Relaxed crystal structures

MnNiRhSn (F-43m), relaxed in r2SCAN:
{"group": "F-43m", "cell": {"a": 6.165}, "sites": [["Mn", "4a", 0, 0, 0], ["Ni", "4c", 0.25, 0.25, 0.25], ["Rh", "4d", 0.75, 0.75, 0.75], ["Sn", "4b", 0.5, 0.5, 0.5]]}

Mn3NiN (Pm-3m), relaxed in r2SCAN:
{"group": "Pm-3m", "cell": {"a": 3.88}, "sites": [["Ni", "1a", 0, 0, 0], ["N", "1b", 0.5, 0.5, 0.5], ["Mn", "3c", 0, 0.5, 0.5]]}

Mn2NiPt (P4/mmm), relaxed in r2SCAN:
{"group": "P4/mmm", "cell": {"a": 3.829, "c": 3.643}, "sites": [["Ni", "1a", 0, 0, 0], ["Pt", "1c", 0.5, 0.5, 0], ["Mn", "2e", 0, 0.5, 0.5]]}

Mn2NiIr (P4/mmm), relaxed in r2SCAN:
{"group": "P4/mmm", "cell": {"a": 3.759, "c": 3.631}, "sites": [["Ni", "1a", 0, 0, 0], ["Ir", "1c", 0.5, 0.5, 0], ["Mn", "2e", 0, 0.5, 0.5]]}

BaMnNiAs2 (P4/nmm), relaxed in r2SCAN:
{"group": "P4/nmm", "origin": 2, "cell": {"a": 4.141, "c": 12.669}, "sites": [["Mn", "2a", 0.75, 0.25, 0], ["Ni", "2b", 0.75, 0.25, 0.5], ["Ba", "2c", 0.25, 0.25, 0.2664], ["As", "2c", 0.25, 0.25, 0.8834], ["As", "2c", 0.25, 0.25, 0.5863]]}

BaMnNiP2 (P4/nmm), relaxed in r2SCAN:
{"group": "P4/nmm", "origin": 2, "cell": {"a": 3.987, "c": 12.463}, "sites": [["Mn", "2a", 0.75, 0.25, 0], ["Ni", "2b", 0.75, 0.25, 0.5], ["Ba", "2c", 0.25, 0.25, 0.2644], ["P", "2c", 0.25, 0.25, 0.8894], ["P", "2c", 0.25, 0.25, 0.582]]}

SrMnNiP2 (P4/nmm), relaxed in r2SCAN:
{"group": "P4/nmm", "origin": 2, "cell": {"a": 3.932, "c": 11.812}, "sites": [["Mn", "2a", 0.75, 0.25, 0], ["Ni", "2b", 0.75, 0.25, 0.5], ["Sr", "2c", 0.25, 0.25, 0.2658], ["P", "2c", 0.25, 0.25, 0.882], ["P", "2c", 0.25, 0.25, 0.59]]}

Mn3Ni2Si (Fd-3m), relaxed in r2SCAN:
{"group": "Fd-3m", "origin": 2, "cell": {"a": 10.677}, "sites": [["Si", "16c", 0, 0, 0], ["Ni", "32e", 0.209, 0.209, 0.209], ["Mn", "48f", 0.4353, 0.125, 0.125]]}

Na2MnNiP2 (P4/nmm), relaxed in r2SCAN:
{"group": "P4/nmm", "origin": 2, "cell": {"a": 3.997, "c": 13.088}, "sites": [["Mn", "2a", 0.75, 0.25, 0], ["Ni", "2b", 0.75, 0.25, 0.5], ["Na", "2c", 0.25, 0.25, 0.3355], ["Na", "2c", 0.25, 0.25, 0.8102], ["P", "2c", 0.25, 0.25, 0.1079], ["P", "2c", 0.25, 0.25, 0.5807]]}

Li2MnNiP2 (P4/nmm), relaxed in r2SCAN:
{"group": "P4/nmm", "origin": 2, "cell": {"a": 3.983, "c": 11.309}, "sites": [["Mn", "2a", 0.75, 0.25, 0], ["Ni", "2b", 0.75, 0.25, 0.5], ["Li", "4f", 0.75, 0.25, 0.2631], ["P", "2c", 0.25, 0.25, 0.1235], ["P", "2c", 0.25, 0.25, 0.5925]]}

Li3Mn2NiP3 (P4/nmm), relaxed in r2SCAN:
{"group": "P4/nmm", "origin": 2, "cell": {"a": 4.018, "c": 17.185}, "sites": [["Ni", "2a", 0.75, 0.25, 0], ["Li", "2b", 0.75, 0.25, 0.5], ["Li", "4f", 0.75, 0.25, 0.1546], ["Mn", "4f", 0.75, 0.25, 0.3271], ["P", "2c", 0.25, 0.25, 0.0593], ["P", "2c", 0.25, 0.25, 0.7537], ["P", "2c", 0.25, 0.25, 0.4077]]}

Li3Mn2NiP3 (P4/nmm), relaxed in r2SCAN:
{"group": "P4/nmm", "origin": 2, "cell": {"a": 3.938, "c": 17.677}, "sites": [["Ni", "2a", 0.75, 0.25, 0], ["Li", "2b", 0.75, 0.25, 0.5], ["Li", "2c", 0.25, 0.25, 0.8957], ["Li", "2c", 0.25, 0.25, 0.2047], ["Mn", "4f", 0.75, 0.25, 0.3303], ["P", "2c", 0.25, 0.25, 0.0606], ["P", "2c", 0.25, 0.25, 0.7504], ["P", "2c", 0.25, 0.25, 0.4098]]}

Li3Mn2NiP3 (P4/nmm), relaxed in r2SCAN:
{"group": "P4/nmm", "origin": 2, "cell": {"a": 3.867, "c": 18.044}, "sites": [["Ni", "2a", 0.75, 0.25, 0], ["Li", "2c", 0.25, 0.25, 0.5492], ["Li", "2c", 0.25, 0.25, 0.8962], ["Li", "2c", 0.25, 0.25, 0.2038], ["Mn", "4f", 0.75, 0.25, 0.3269], ["P", "2c", 0.25, 0.25, 0.0623], ["P", "2c", 0.25, 0.25, 0.7534], ["P", "2c", 0.25, 0.25, 0.407]]}
